Relaxed structures from a DFT study of the reaction O-H* + O-ZrCl3* → (O)2ZrCl2* + HCl (later ligand exchange; following O-H* + ZrCl4 → O-ZrCl3* + HCl; the grafted Zr is bonded to one O and one OH of the surface) on amorphous SiO2 with 4.1 OH per nm²

They can include metastable forms and reference structures, such as a clean host or a free molecule. Learned potentials proposed many of the starting structures, and made any amorphous part.

A slab (Cl3H11O60Si29Zr), relaxed in r2SCAN+rVV10 with the first 34 atoms held:
104
Lattice="12.0481 0 0 -0.1842 12.0409 0 0 0 25" pbc="T T F"
H 6.495 8.504 6
H 1.397 2.37 6.221
H 5.891 4.253 6.189
H 11.44 11.547 6.236
O 0.269 11.591 6.618
O 0.771 2.226 6.933
O 8.161 3.645 7.092
H 10.633 4.226 7.212
Si 6.606 3.958 7.436
Si 6.571 8.685 7.449
Si 0.771 0.764 7.654
O 7.192 10.182 7.744
H 2.94 4.14 7.884
Si 9.444 3.98 8.027
O 5.941 2.668 8.148
O 7.549 7.546 8.092
O 5.076 8.57 8.086
O 2.237 0.405 8.21
O 6.488 5.182 8.481
O 9.145 0.083 8.704
O 11.695 0.874 8.784
O 9.067 5.368 8.81
O 3.884 10.753 8.875
O 9.703 2.679 8.951
Si 7.654 6.183 8.968
Si 7.948 10.878 9.001
Si 3.326 0.06 9.347
Si 10.2 1.178 9.301
Si 4.285 9.267 9.312
O 8.806 9.659 9.647
O 2.968 8.441 9.835
O 6.863 11.426 10.101
O 5.329 9.28 10.562
O 2.308 11.819 10.685
Si 3.001 4.29 9.332
O 2.984 5.886 9.467
O 4.476 1.166 9.665
Si 5.365 2.523 9.677
O 4.379 3.753 9.985
O 1.801 3.566 10.152
O 7.308 6.435 10.527
Si 2.844 7.02 10.578
O 10.32 1.072 10.903
O 6.511 2.656 10.85
Si 9.218 9.483 11.208
O 1.412 6.792 11.303
O 10.719 9.969 11.464
O 11.735 3.226 11.57
O 4.143 7.023 11.566
Si 1.304 3.287 11.674
O 8.998 7.974 11.715
Si 7.103 11.473 11.708
O 9.05 3.166 11.78
Si 10.451 2.324 11.931
Si 7.641 7.117 11.941
Si 4.947 8.406 11.909
Si 7.61 2.448 12.033
Si 2.019 0.271 12.147
O 7.892 0.868 12.08
O 8.225 10.395 12.095
O 1.971 1.903 12.227
O 0.339 11.777 12.35
O 6.402 8.025 12.485
O 1.699 4.554 12.632
O 5.865 11.239 12.722
Si 1.173 6.095 12.758
O 3.935 9.238 12.845
Si 11.476 10.528 12.777
O 7.912 6.065 13.132
O 11.698 6.11 13.331
O 0.3 9.273 13.289
O 2.757 11.601 13.277
O 10.685 1.767 13.417
O 7.244 2.789 13.602
O 1.958 7.12 13.756
O 10.429 11.14 13.868
Si 3.344 10.248 13.967
Si 1.162 8.418 14.372
Si 5.937 11.236 14.373
Si 10.353 0.594 14.482
Si 8.183 6.486 14.688
O 8.771 0.777 14.799
H 7.642 4.345 14.771
O 9.694 7.01 14.81
H 8.03 10.548 14.752
O 6.221 0.717 14.883
Si 7.462 1.739 14.88
Si 11.226 6.509 14.855
O 2.269 9.465 14.899
O 7.125 10.258 14.91
O 4.561 10.645 14.937
H 7.122 8.436 15.212
O 7.116 7.471 15.337
O 7.967 5 15.421
O 0.085 7.765 15.393
O 11.413 5.176 15.749
O 11.271 0.697 15.792
O 7.519 2.629 16.199
H 11.083 1.371 16.456
H 11.249 5.254 16.696
Zr 8.191 4.023 17.427
Cl 9.145 6.185 17.916
Cl 10.104 2.789 18.108
Cl 6.508 3.959 19.031

A slab (Cl3H11O60Si29Zr), relaxed in r2SCAN+rVV10 with the first 34 atoms held:
104
Lattice="12.0481 0 0 -0.1842 12.0409 0 0 0 25" pbc="T T F"
H 6.495 8.504 6
H 1.397 2.37 6.221
H 5.891 4.253 6.189
H 11.44 11.547 6.235
O 0.269 11.591 6.618
O 0.771 2.226 6.933
O 8.161 3.645 7.092
H 10.633 4.226 7.212
Si 6.606 3.958 7.436
Si 6.571 8.685 7.449
Si 0.771 0.764 7.654
O 7.192 10.182 7.744
H 2.94 4.14 7.884
Si 9.444 3.98 8.027
O 5.941 2.668 8.148
O 7.549 7.546 8.092
O 5.076 8.57 8.086
O 2.237 0.405 8.21
O 6.488 5.182 8.481
O 9.145 0.083 8.704
O 11.695 0.874 8.784
O 9.067 5.368 8.81
O 3.884 10.753 8.875
O 9.703 2.679 8.951
Si 7.654 6.183 8.968
Si 7.948 10.878 9.001
Si 3.326 0.06 9.347
Si 10.2 1.178 9.301
Si 4.285 9.267 9.312
O 8.806 9.659 9.647
O 2.968 8.441 9.835
O 6.863 11.426 10.101
O 5.329 9.28 10.562
O 2.308 11.819 10.685
Si 3.016 4.292 9.334
O 2.99 5.887 9.478
O 4.473 1.167 9.665
Si 5.372 2.518 9.677
O 4.394 3.755 9.986
O 1.821 3.566 10.159
O 7.3 6.42 10.526
Si 2.842 7.024 10.585
O 6.524 2.632 10.842
O 10.347 1.081 10.9
Si 9.205 9.461 11.208
O 1.406 6.788 11.31
O 11.737 3.261 11.545
O 10.709 9.94 11.471
O 4.13 7.035 11.583
Si 1.304 3.291 11.672
O 8.995 7.949 11.698
Si 7.117 11.488 11.706
O 9.063 3.173 11.782
Si 10.467 2.342 11.918
Si 7.641 7.088 11.948
Si 4.958 8.407 11.913
Si 7.628 2.44 12.024
Si 2.011 0.263 12.146
O 7.962 0.864 12.05
O 8.199 10.367 12.096
O 1.942 1.895 12.231
O 0.344 11.738 12.355
O 6.411 8.019 12.476
O 1.697 4.552 12.646
O 5.878 11.336 12.74
Si 1.177 6.097 12.769
Si 11.456 10.51 12.783
O 3.978 9.261 12.865
O 7.905 6.045 13.14
O 0.261 9.258 13.345
O 2.761 11.609 13.277
O 10.753 1.783 13.397
O 11.713 6.094 13.379
O 7.221 2.759 13.574
O 1.971 7.127 13.755
O 10.382 11.151 13.83
Si 3.367 10.268 13.975
Si 1.178 8.415 14.391
Si 5.957 11.291 14.389
Si 10.396 0.613 14.457
H 8.04 10.466 14.56
Si 8.179 6.512 14.688
O 9.67 7.195 14.689
O 8.839 0.891 14.817
Si 11.144 6.596 14.839
Si 7.5 1.795 14.863
O 2.288 9.47 14.896
O 7.145 10.291 14.875
O 4.572 10.708 14.946
O 6.28 0.748 14.978
H 7.079 8.467 15.115
O 7.086 7.513 15.288
O 0.129 7.72 15.429
O 8.207 5.188 15.594
O 11.367 0.643 15.73
O 10.994 5.308 15.858
O 7.592 2.676 16.243
H 11.78 4.911 16.247
H 11.242 1.33 16.399
H 6.889 2.572 16.9
Zr 8.878 4.548 17.283
Cl 10.599 2.917 17.774
Cl 9.514 6.52 18.384
Cl 7.08 4.081 18.774

A slab (Cl3H11O60Si29Zr), relaxed in r2SCAN+rVV10 with the first 34 atoms held:
104
Lattice="12.0481 0 0 -0.1842 12.0409 0 0 0 25" pbc="T T F"
H 6.495 8.504 6
H 1.397 2.37 6.221
H 5.891 4.253 6.189
H 11.44 11.547 6.236
O 0.269 11.59 6.618
O 0.771 2.226 6.933
O 8.161 3.645 7.092
H 10.634 4.226 7.212
Si 6.606 3.958 7.436
Si 6.571 8.685 7.449
Si 0.771 0.764 7.654
O 7.192 10.182 7.744
H 2.94 4.14 7.884
Si 9.444 3.98 8.027
O 5.941 2.668 8.148
O 7.549 7.546 8.092
O 5.076 8.57 8.086
O 2.237 0.405 8.21
O 6.488 5.182 8.481
O 9.145 0.083 8.704
O 11.695 0.874 8.784
O 9.067 5.368 8.81
O 3.884 10.753 8.875
O 9.703 2.679 8.951
Si 7.654 6.183 8.968
Si 7.948 10.878 9
Si 3.326 0.06 9.346
Si 10.2 1.178 9.301
Si 4.285 9.267 9.312
O 8.806 9.659 9.647
O 2.968 8.441 9.835
O 6.863 11.426 10.101
O 5.329 9.28 10.562
O 2.308 11.819 10.685
Si 3.001 4.29 9.332
O 2.985 5.886 9.467
O 4.476 1.166 9.665
Si 5.365 2.522 9.677
O 4.379 3.753 9.985
O 1.801 3.567 10.152
O 7.309 6.434 10.527
Si 2.844 7.02 10.578
O 10.32 1.072 10.903
O 6.511 2.655 10.85
Si 9.218 9.483 11.208
O 1.411 6.791 11.302
O 10.718 9.969 11.465
O 11.735 3.227 11.569
O 4.143 7.023 11.567
Si 1.304 3.287 11.674
O 8.998 7.973 11.715
Si 7.103 11.474 11.708
O 9.05 3.166 11.78
Si 10.451 2.325 11.931
Si 7.641 7.117 11.941
Si 4.947 8.406 11.909
Si 7.61 2.447 12.033
Si 2.018 0.271 12.146
O 7.894 0.868 12.08
O 8.224 10.394 12.095
O 1.97 1.902 12.227
O 0.338 11.776 12.349
O 6.402 8.024 12.485
O 1.699 4.554 12.632
O 5.865 11.242 12.723
Si 1.173 6.095 12.757
O 3.936 9.239 12.846
Si 11.475 10.529 12.778
O 7.912 6.066 13.133
O 11.698 6.11 13.33
O 0.299 9.273 13.291
O 2.756 11.601 13.277
O 10.687 1.768 13.417
O 7.242 2.788 13.601
O 1.958 7.121 13.755
O 10.428 11.142 13.868
Si 3.344 10.248 13.967
Si 1.162 8.417 14.372
Si 5.937 11.238 14.373
Si 10.353 0.596 14.482
Si 8.183 6.488 14.689
O 8.772 0.779 14.8
H 7.637 4.349 14.774
O 9.695 7.01 14.811
H 8.03 10.551 14.752
O 6.222 0.718 14.885
Si 7.462 1.741 14.88
Si 11.226 6.507 14.855
O 2.269 9.465 14.899
O 7.125 10.259 14.909
O 4.561 10.646 14.937
H 7.124 8.441 15.208
O 7.118 7.476 15.335
O 7.963 5.004 15.423
O 0.087 7.763 15.394
O 11.414 5.173 15.746
O 11.272 0.698 15.791
O 7.518 2.632 16.198
H 11.086 1.372 16.455
H 11.254 5.246 16.694
Zr 8.19 4.026 17.427
Cl 9.141 6.189 17.914
Cl 10.107 2.797 18.104
Cl 6.509 3.957 19.034

A slab (Cl2H10O60Si29Zr), relaxed in r2SCAN+rVV10 with the first 34 atoms held:
102
Lattice="12.0481 0 0 -0.1842 12.0409 0 0 0 25" pbc="T T F"
H 6.495 8.504 6
H 1.397 2.37 6.221
H 5.891 4.253 6.189
H 11.44 11.547 6.236
O 0.269 11.59 6.618
O 0.771 2.226 6.933
O 8.161 3.645 7.092
H 10.634 4.226 7.212
Si 6.606 3.958 7.436
Si 6.571 8.685 7.449
Si 0.771 0.764 7.654
O 7.192 10.182 7.744
H 2.94 4.14 7.884
Si 9.444 3.98 8.027
O 5.941 2.668 8.148
O 7.549 7.546 8.092
O 5.076 8.57 8.086
O 2.237 0.405 8.21
O 6.488 5.182 8.481
O 9.145 0.083 8.704
O 11.695 0.874 8.784
O 9.067 5.368 8.81
O 3.884 10.753 8.875
O 9.703 2.679 8.951
Si 7.654 6.183 8.968
Si 7.948 10.878 9
Si 3.326 0.06 9.346
Si 10.2 1.178 9.301
Si 4.285 9.267 9.312
O 8.806 9.659 9.647
O 2.968 8.441 9.835
O 6.863 11.426 10.101
O 5.329 9.28 10.562
O 2.308 11.819 10.685
Si 3.007 4.293 9.338
O 2.978 5.887 9.499
O 4.474 1.169 9.667
Si 5.373 2.521 9.68
O 4.386 3.754 9.985
O 1.81 3.571 10.167
O 7.302 6.414 10.528
Si 2.839 7.031 10.6
O 6.521 2.656 10.848
O 10.375 1.083 10.897
Si 9.217 9.462 11.201
O 1.411 6.799 11.347
O 10.741 9.903 11.426
O 11.739 3.261 11.591
O 4.126 7.051 11.601
Si 1.306 3.292 11.684
O 9.003 7.948 11.685
Si 7.138 11.498 11.709
O 9.079 3.181 11.784
Si 10.47 2.329 11.932
Si 7.646 7.099 11.941
Si 4.964 8.419 11.919
O 8.003 0.877 11.966
Si 7.642 2.441 12.015
Si 2.015 0.268 12.142
O 8.222 10.375 12.091
O 1.946 1.897 12.236
O 0.352 11.726 12.331
O 6.42 8.033 12.467
O 1.704 4.549 12.663
Si 11.506 10.459 12.731
Si 1.192 6.091 12.799
O 5.924 11.398 12.785
O 4.006 9.287 12.881
O 7.911 6.086 13.161
O 0.345 9.216 13.267
O 2.762 11.623 13.277
O 10.732 1.74 13.411
O 11.725 6.089 13.425
O 7.263 2.708 13.576
O 1.996 7.1 13.799
O 10.439 11.049 13.799
Si 3.385 10.298 13.981
Si 10.394 0.502 14.409
Si 1.22 8.421 14.382
Si 5.966 11.36 14.441
O 8.801 0.657 14.669
Si 8.17 6.63 14.685
O 9.671 7.309 14.662
Si 11.126 6.682 14.832
H 8.023 10.623 14.829
Si 7.606 1.756 14.872
O 2.312 9.484 14.899
O 7.115 10.322 14.944
O 4.565 10.773 14.958
O 6.314 0.8 15.069
H 7.072 8.596 15.087
O 7.081 7.637 15.26
O 0.134 7.778 15.422
O 8.226 5.351 15.643
O 11.315 0.529 15.717
O 10.92 5.431 15.926
O 8.039 2.632 16.149
H 11.329 1.297 16.307
H 11.707 4.977 16.263
Zr 9.074 4.128 16.847
Cl 11.187 3.033 17.538
Cl 8.212 4.744 18.926

A slab (Cl2H10O60Si29Zr), relaxed in r2SCAN+rVV10 with the first 34 atoms held:
102
Lattice="12.0481 0 0 -0.1842 12.0409 0 0 0 25" pbc="T T F"
H 6.495 8.504 6
H 1.397 2.37 6.221
H 5.891 4.253 6.189
H 11.44 11.547 6.236
O 0.269 11.59 6.618
O 0.771 2.226 6.933
O 8.161 3.645 7.092
H 10.634 4.226 7.212
Si 6.606 3.958 7.436
Si 6.571 8.685 7.449
Si 0.771 0.764 7.654
O 7.192 10.182 7.744
H 2.94 4.14 7.884
Si 9.444 3.98 8.027
O 5.941 2.668 8.148
O 7.549 7.546 8.092
O 5.076 8.57 8.086
O 2.237 0.405 8.21
O 6.488 5.182 8.481
O 9.145 0.083 8.704
O 11.695 0.874 8.784
O 9.067 5.368 8.81
O 3.884 10.753 8.875
O 9.703 2.679 8.951
Si 7.654 6.183 8.968
Si 7.948 10.878 9
Si 3.326 0.06 9.346
Si 10.2 1.178 9.301
Si 4.285 9.267 9.312
O 8.806 9.659 9.647
O 2.968 8.441 9.835
O 6.863 11.426 10.101
O 5.329 9.28 10.562
O 2.308 11.819 10.685
Si 3.023 4.287 9.323
O 3.025 5.884 9.441
O 4.47 1.163 9.658
Si 5.362 2.512 9.662
O 4.393 3.749 9.991
O 1.821 3.556 10.129
O 7.334 6.402 10.543
Si 2.857 7.011 10.552
O 6.535 2.61 10.786
O 10.349 1.1 10.904
O 1.401 6.77 11.229
Si 9.181 9.49 11.222
O 11.755 3.273 11.533
O 10.644 10.052 11.539
O 4.135 7.017 11.563
O 9.045 3.198 11.712
Si 1.325 3.289 11.651
O 9.024 7.963 11.669
Si 7.086 11.497 11.709
Si 10.456 2.39 11.889
Si 4.976 8.379 11.909
Si 7.624 2.448 11.97
Si 7.701 7.075 11.963
Si 1.993 0.259 12.143
O 7.951 0.867 12.071
O 8.129 10.345 12.105
O 1.958 1.895 12.22
O 0.308 11.796 12.394
O 6.415 7.943 12.498
O 1.756 4.559 12.594
Si 1.18 6.088 12.685
O 5.82 11.356 12.711
O 4.004 9.22 12.884
Si 11.372 10.616 12.864
O 8.079 6.065 13.166
O 11.719 6.031 13.283
O 2.728 11.561 13.257
O 10.668 1.905 13.404
O 0.131 9.345 13.448
O 7.154 2.842 13.474
O 1.909 7.17 13.669
O 10.317 11.311 13.912
Si 3.337 10.227 13.965
Si 1.083 8.41 14.372
Si 5.88 11.368 14.362
Si 10.292 0.785 14.499
Si 8.44 6.588 14.679
O 8.535 8.19 14.741
Si 7.357 1.933 14.824
H 7.764 8.78 14.766
H 8.001 10.8 14.788
O 6.164 0.848 14.878
O 8.736 1.068 14.893
Si 11.463 6.182 14.909
O 2.246 9.427 14.873
O 7.108 10.457 14.913
O 4.526 10.72 14.934
O 9.886 6.039 15.147
O 0.075 7.619 15.383
Cl 4.106 4.61 15.73
O 0.101 4.96 15.727
O 7.322 5.976 15.684
O 11.259 0.895 15.784
H 1.023 5.044 15.981
O 7.207 2.942 16.071
H 11.402 1.761 16.172
Zr 6.325 4.597 16.557
Cl 6.404 4.892 18.884

A slab (Cl2H10O60Si29Zr), relaxed in r2SCAN+rVV10 with the first 34 atoms held:
102
Lattice="12.0481 0 0 -0.1842 12.0409 0 0 0 25" pbc="T T F"
H 6.495 8.504 6
H 1.397 2.37 6.221
H 5.891 4.253 6.189
H 11.44 11.547 6.236
O 0.269 11.59 6.618
O 0.771 2.226 6.933
O 8.161 3.645 7.092
H 10.634 4.226 7.212
Si 6.606 3.958 7.436
Si 6.571 8.685 7.449
Si 0.771 0.764 7.654
O 7.192 10.182 7.744
H 2.94 4.14 7.884
Si 9.444 3.98 8.027
O 5.941 2.668 8.148
O 7.549 7.546 8.092
O 5.076 8.57 8.086
O 2.237 0.405 8.21
O 6.488 5.182 8.481
O 9.145 0.083 8.704
O 11.695 0.874 8.784
O 9.067 5.368 8.81
O 3.884 10.753 8.875
O 9.703 2.679 8.951
Si 7.654 6.183 8.968
Si 7.948 10.878 9
Si 3.326 0.06 9.346
Si 10.2 1.178 9.301
Si 4.285 9.267 9.312
O 8.806 9.659 9.647
O 2.968 8.441 9.835
O 6.863 11.426 10.101
O 5.329 9.28 10.562
O 2.308 11.819 10.685
Si 3.009 4.288 9.339
O 2.98 5.881 9.507
O 4.477 1.167 9.669
Si 5.375 2.521 9.681
O 4.392 3.755 9.986
O 1.819 3.543 10.157
O 7.277 6.423 10.518
Si 2.834 7.03 10.605
O 10.371 1.077 10.896
O 6.525 2.659 10.854
Si 9.223 9.466 11.199
O 1.408 6.791 11.347
O 10.753 9.872 11.428
O 11.748 3.25 11.584
O 4.123 7.06 11.606
Si 1.316 3.276 11.678
O 8.993 7.951 11.677
Si 7.138 11.501 11.715
O 9.09 3.182 11.781
Si 10.479 2.322 11.93
Si 7.627 7.123 11.913
Si 4.954 8.431 11.925
O 8.005 0.881 11.977
Si 7.653 2.444 12.013
Si 2.008 0.249 12.146
O 8.228 10.38 12.089
O 1.939 1.877 12.24
O 0.35 11.692 12.322
O 6.415 8.05 12.47
O 1.731 4.533 12.639
Si 11.518 10.419 12.739
Si 1.191 6.066 12.796
O 5.936 11.417 12.807
O 4.02 9.296 12.905
O 7.886 6.095 13.123
O 0.337 9.182 13.304
O 2.739 11.6 13.289
O 10.733 1.726 13.406
O 11.726 6.04 13.405
O 7.299 2.726 13.588
O 2.002 7.07 13.794
O 10.448 11.022 13.794
Si 3.369 10.288 14.01
Si 10.431 0.475 14.402
Si 1.204 8.36 14.414
Si 5.964 11.392 14.467
Si 8.183 6.653 14.627
O 8.839 0.618 14.688
O 9.689 7.227 14.688
Si 7.694 1.766 14.887
Si 11.14 6.517 14.872
O 2.308 9.439 14.913
H 8 10.656 14.921
H 7.524 4.569 15.042
O 7.093 10.328 14.977
O 4.548 10.821 14.968
O 6.378 0.831 15.1
H 7.092 8.6 15.133
O 7.114 7.632 15.269
O 0.13 7.666 15.433
O 8.085 5.23 15.475
O 11.387 0.506 15.682
O 10.868 5.24 15.832
O 8.231 2.74 16.048
H 11.354 1.204 16.353
Zr 9.524 4.119 16.781
Cl 11.051 2.643 17.888
Cl 8.711 5.292 18.626

A slab (Cl2H10O60Si29Zr), relaxed in r2SCAN+rVV10 with the first 34 atoms held:
102
Lattice="12.0481 0 0 -0.1842 12.0409 0 0 0 25" pbc="T T F"
H 6.495 8.504 6
H 1.397 2.37 6.221
H 5.891 4.253 6.189
H 11.44 11.547 6.236
O 0.269 11.59 6.618
O 0.771 2.226 6.933
O 8.161 3.645 7.092
H 10.634 4.226 7.212
Si 6.606 3.958 7.436
Si 6.571 8.685 7.449
Si 0.771 0.764 7.654
O 7.192 10.182 7.744
H 2.94 4.14 7.884
Si 9.444 3.98 8.027
O 5.941 2.668 8.148
O 7.549 7.546 8.092
O 5.076 8.57 8.086
O 2.237 0.405 8.21
O 6.488 5.182 8.481
O 9.145 0.083 8.704
O 11.695 0.874 8.784
O 9.067 5.368 8.81
O 3.884 10.753 8.875
O 9.703 2.679 8.951
Si 7.654 6.183 8.968
Si 7.948 10.878 9
Si 3.326 0.06 9.346
Si 10.2 1.178 9.301
Si 4.285 9.267 9.312
O 8.806 9.659 9.647
O 2.968 8.441 9.835
O 6.863 11.426 10.101
O 5.329 9.28 10.562
O 2.308 11.819 10.685
Si 3.007 4.293 9.338
O 2.98 5.887 9.498
O 4.474 1.168 9.667
Si 5.373 2.521 9.68
O 4.385 3.753 9.984
O 1.809 3.573 10.167
O 7.302 6.414 10.529
Si 2.84 7.031 10.6
O 6.521 2.656 10.848
O 10.376 1.084 10.897
Si 9.216 9.462 11.201
O 1.411 6.797 11.346
O 10.74 9.902 11.428
O 11.739 3.261 11.593
O 4.125 7.052 11.602
Si 1.306 3.293 11.684
O 9.003 7.948 11.686
Si 7.138 11.498 11.71
O 9.079 3.183 11.782
Si 10.469 2.329 11.932
Si 7.646 7.098 11.941
Si 4.964 8.42 11.92
O 8.005 0.878 11.964
Si 7.643 2.441 12.014
Si 2.014 0.268 12.141
O 8.221 10.374 12.092
O 1.946 1.897 12.235
O 0.35 11.729 12.327
O 6.42 8.033 12.467
O 1.704 4.55 12.664
Si 11.507 10.46 12.73
Si 1.192 6.092 12.798
O 5.924 11.401 12.786
O 4.007 9.289 12.882
O 7.909 6.086 13.162
O 0.348 9.219 13.265
O 2.758 11.622 13.277
O 10.728 1.741 13.412
O 11.724 6.09 13.424
O 7.264 2.708 13.575
O 1.996 7.101 13.798
O 10.443 11.049 13.801
Si 3.384 10.299 13.982
Si 10.392 0.502 14.409
Si 1.221 8.422 14.381
Si 5.964 11.364 14.442
O 8.798 0.652 14.668
Si 8.17 6.632 14.686
O 9.671 7.31 14.66
Si 11.125 6.683 14.83
Si 7.608 1.756 14.871
O 2.313 9.483 14.9
O 7.111 10.325 14.948
H 8.019 10.635 14.85
O 4.562 10.779 14.958
O 6.314 0.804 15.07
H 7.072 8.599 15.087
O 7.08 7.64 15.26
O 0.133 7.779 15.42
O 8.226 5.354 15.645
O 11.312 0.533 15.718
O 10.92 5.433 15.926
O 8.046 2.633 16.146
H 11.323 1.301 16.309
H 11.708 4.982 16.265
Zr 9.076 4.129 16.847
Cl 11.188 3.037 17.544
Cl 8.21 4.74 18.926

A slab (Cl2H10O60Si29Zr), relaxed in r2SCAN+rVV10 with the first 34 atoms held:
102
Lattice="12.0481 0 0 -0.1842 12.0409 0 0 0 25" pbc="T T F"
H 6.495 8.504 6
H 1.397 2.37 6.221
H 5.891 4.253 6.189
H 11.44 11.547 6.236
O 0.269 11.59 6.618
O 0.771 2.226 6.933
O 8.161 3.645 7.092
H 10.634 4.226 7.212
Si 6.606 3.958 7.436
Si 6.571 8.685 7.449
Si 0.771 0.764 7.654
O 7.192 10.182 7.744
H 2.94 4.14 7.884
Si 9.444 3.98 8.027
O 5.941 2.668 8.148
O 7.549 7.546 8.092
O 5.076 8.57 8.086
O 2.237 0.405 8.21
O 6.488 5.182 8.481
O 9.145 0.083 8.704
O 11.695 0.874 8.784
O 9.067 5.368 8.81
O 3.884 10.753 8.875
O 9.703 2.679 8.951
Si 7.654 6.183 8.968
Si 7.948 10.878 9
Si 3.326 0.06 9.346
Si 10.2 1.178 9.301
Si 4.285 9.267 9.312
O 8.806 9.659 9.647
O 2.968 8.441 9.835
O 6.863 11.426 10.101
O 5.329 9.28 10.562
O 2.308 11.819 10.685
Si 3.023 4.287 9.323
O 3.023 5.884 9.443
O 4.47 1.163 9.658
Si 5.362 2.512 9.662
O 4.392 3.749 9.99
O 1.82 3.555 10.128
O 7.333 6.402 10.543
Si 2.856 7.012 10.553
O 6.535 2.61 10.787
O 10.35 1.101 10.904
O 1.401 6.772 11.231
Si 9.182 9.489 11.221
O 11.754 3.274 11.535
O 10.646 10.05 11.536
O 4.135 7.018 11.564
O 9.045 3.198 11.709
Si 1.325 3.29 11.651
O 9.026 7.961 11.666
Si 7.088 11.495 11.71
Si 10.456 2.391 11.889
Si 4.976 8.379 11.909
Si 7.625 2.447 11.969
Si 7.701 7.075 11.962
Si 1.993 0.26 12.143
O 7.952 0.867 12.069
O 8.13 10.343 12.104
O 1.958 1.895 12.219
O 0.308 11.796 12.392
O 6.416 7.944 12.497
O 1.759 4.56 12.592
Si 1.181 6.087 12.687
O 5.824 11.357 12.716
O 4.004 9.221 12.884
Si 11.375 10.615 12.861
O 8.079 6.068 13.168
O 11.721 6.03 13.287
O 2.728 11.562 13.256
O 10.664 1.906 13.405
O 0.136 9.343 13.444
O 7.158 2.84 13.474
O 1.911 7.17 13.671
O 10.323 11.31 13.911
Si 3.336 10.228 13.964
Si 1.085 8.41 14.371
Si 5.879 11.372 14.367
Si 10.294 0.781 14.497
Si 8.443 6.6 14.678
O 8.546 8.2 14.729
H 7.785 8.804 14.745
Si 7.361 1.935 14.824
O 6.165 0.852 14.883
O 8.736 1.059 14.894
Si 11.462 6.184 14.912
O 2.247 9.428 14.873
O 7.107 10.463 14.925
O 4.525 10.723 14.934
H 7.988 10.851 14.876
O 9.886 6.045 15.148
O 0.076 7.623 15.384
Cl 4.119 4.605 15.705
O 0.097 4.964 15.734
O 7.323 5.993 15.686
O 11.258 0.891 15.785
H 1.016 5.051 16
O 7.221 2.949 16.069
H 11.371 1.748 16.201
Zr 6.331 4.604 16.548
Cl 6.384 4.896 18.877
